Relaxed surfaces of Ca2Ni12P7 (P-6)

Miller indices refer to the conventional cell with roughly a = 9.0 Å, c = 3.6 Å. A slab's termination, or an adsorbate's site, needn't be the most stable one. Unless it was free, the lattice is the bulk crystal's, which may come from another functional.

A (10-10) slab (4 Ca, 24 Ni and 14 P atoms), relaxed in r2SCAN with the first 21 atoms held:
42
Lattice="3.651 0 0 0 9.0069 0 0 0 29.4167" pbc="T T F"
P 0 1.428 6.319
Ni 1.825 3.198 6.559
P 0 4.476 6.799
Ni 1.825 5.668 6.826
Ni 0 8.308 6.978
Ni 1.825 0.895 7.55
P 1.825 7.594 7.968
Ni 0 2.659 8.161
Ni 0 6.202 8.343
Ni 1.825 4.391 9.163
P 1.825 2.206 9.47
Ca 0 0 9.792
Ni 1.825 6.659 10.155
P 0 5.334 10.372
Ni 0 3.094 10.564
Ni 1.825 1.489 11.643
P 1.825 8.159 11.854
Ni 0 6.792 12.086
Ca 1.825 4.503 12.392
P 0 2.339 12.683
Ni 0 0.139 12.857
P 0 5.828 14.124
Ni 1.825 7.624 14.063
Ni 1.825 1.502 14.278
Ni 0 3.612 14.538
P 0 0.012 14.99
Ni 1.825 5.357 15.38
P 1.825 3.141 15.838
Ni 0 7.09 15.93
Ni 0 1.779 16.214
Ni 1.825 8.878 16.623
P 1.825 6.724 17.286
Ca 0 4.53 17.602
Ni 1.825 2.141 17.957
P 0 0.794 18.191
Ni 0 7.604 18.355
Ni 1.825 6.088 19.494
Ni 0 2.431 19.617
P 1.825 3.637 19.837
Ca 1.825 0.103 20.362
Ni 0 4.713 20.416
P 0 6.908 20.478

A (10-10) slab (4 Ca, 24 Ni and 14 P atoms), relaxed in r2SCAN with the first 21 atoms held:
42
Lattice="3.651 0 0 0 9.0069 0 0 0 29.4167" pbc="T T F"
P 0 6.91 6.437
Ni 0 4.714 6.506
Ca 1.825 0.108 6.567
P 1.825 3.639 7.089
Ni 0 2.434 7.313
Ni 1.825 6.091 7.423
Ni 0 7.608 8.56
P 0 0.8 8.742
Ni 1.825 2.152 8.977
Ca 0 4.531 9.321
P 1.825 6.726 9.626
Ni 1.825 8.891 10.262
Ni 0 1.78 10.737
Ni 0 7.088 10.977
P 1.825 3.142 11.089
Ni 1.825 5.362 11.539
P 0 0 11.925
Ni 0 3.625 12.39
Ni 1.825 1.498 12.656
P 0 5.837 12.795
Ni 1.825 7.625 12.857
Ni 0 0.126 14.063
P 0 2.329 14.21
Ca 1.825 4.508 14.519
Ni 0 6.777 14.877
P 1.825 8.15 15.075
Ni 1.825 1.471 15.277
Ni 0 3.065 16.304
P 0 5.302 16.571
Ni 1.825 6.707 16.815
Ca 0 0.001 17.134
P 1.825 2.203 17.434
Ni 1.825 4.39 17.733
Ni 0 6.207 18.588
Ni 0 2.677 18.732
P 1.825 7.606 18.967
Ni 1.825 0.906 19.364
Ni 0 8.322 19.949
P 0 4.476 20.124
Ni 1.825 5.667 20.095
Ni 1.825 3.199 20.35
P 0 1.452 20.585

A (10-10) slab with F added as an adsorbate (8 Ca, 1 F, 48 Ni and 28 P atoms), relaxed in r2SCAN with the first 42 atoms held:
85
Lattice="7.3019 0 0 0 9.0069 0 0 0 29.4167" pbc="T T F"
P 0 1.428 6.319
P 3.651 1.428 6.319
Ni 1.825 3.198 6.559
Ni 5.476 3.198 6.559
P 0 4.476 6.799
P 3.651 4.476 6.799
Ni 1.825 5.668 6.826
Ni 5.476 5.668 6.826
Ni 0 8.308 6.978
Ni 3.651 8.308 6.978
Ni 1.825 0.895 7.55
Ni 5.476 0.895 7.55
P 1.825 7.594 7.968
P 5.476 7.594 7.968
Ni 0 2.659 8.161
Ni 3.651 2.659 8.161
Ni 0 6.202 8.343
Ni 3.651 6.202 8.343
Ni 1.825 4.391 9.163
Ni 5.476 4.391 9.163
P 1.825 2.206 9.47
P 5.476 2.206 9.47
Ca 0 0 9.792
Ca 3.651 0 9.792
Ni 1.825 6.659 10.155
Ni 5.476 6.659 10.155
P 0 5.334 10.372
P 3.651 5.334 10.372
Ni 0 3.094 10.564
Ni 3.651 3.094 10.564
Ni 1.825 1.489 11.643
Ni 5.476 1.489 11.643
P 1.825 8.159 11.854
P 5.476 8.159 11.854
Ni 0 6.792 12.086
Ni 3.651 6.792 12.086
Ca 1.825 4.503 12.392
Ca 5.476 4.503 12.392
P 0 2.339 12.683
P 3.651 2.339 12.683
Ni 0 0.139 12.857
Ni 3.651 0.139 12.857
P 0 5.827 14.123
P 3.651 5.826 14.12
Ni 1.827 7.628 14.062
Ni 5.475 7.628 14.062
Ni 1.817 1.495 14.279
Ni 5.485 1.495 14.279
Ni 0 3.611 14.543
Ni 3.651 3.616 14.538
P 0 0.021 14.993
P 3.651 0.011 14.986
Ni 1.824 5.361 15.38
Ni 5.478 5.361 15.38
P 1.825 3.138 15.837
P 5.477 3.138 15.837
Ni 0 7.095 15.928
Ni 3.651 7.085 15.928
Ni 0 1.78 16.236
Ni 3.651 1.784 16.205
Ni 1.837 8.877 16.582
Ni 5.465 8.877 16.582
P 1.824 6.736 17.281
P 5.478 6.736 17.281
Ca 0 4.534 17.59
Ca 3.651 4.526 17.61
Ni 1.823 2.125 17.977
Ni 5.479 2.125 17.977
P 0 0.799 18.232
P 3.651 0.801 18.166
Ni 0 7.625 18.363
Ni 3.651 7.631 18.351
Ni 1.809 6.097 19.472
Ni 5.493 6.097 19.472
Ni 0 2.452 19.63
Ni 3.651 2.46 19.59
P 1.819 3.678 19.802
P 5.483 3.678 19.802
Ni 0 4.745 20.42
Ni 3.651 4.718 20.408
P 3.651 6.862 20.42
P 0 6.947 20.481
Ca 1.908 0.154 20.559
Ca 5.394 0.154 20.559
F 3.651 0.949 21.565
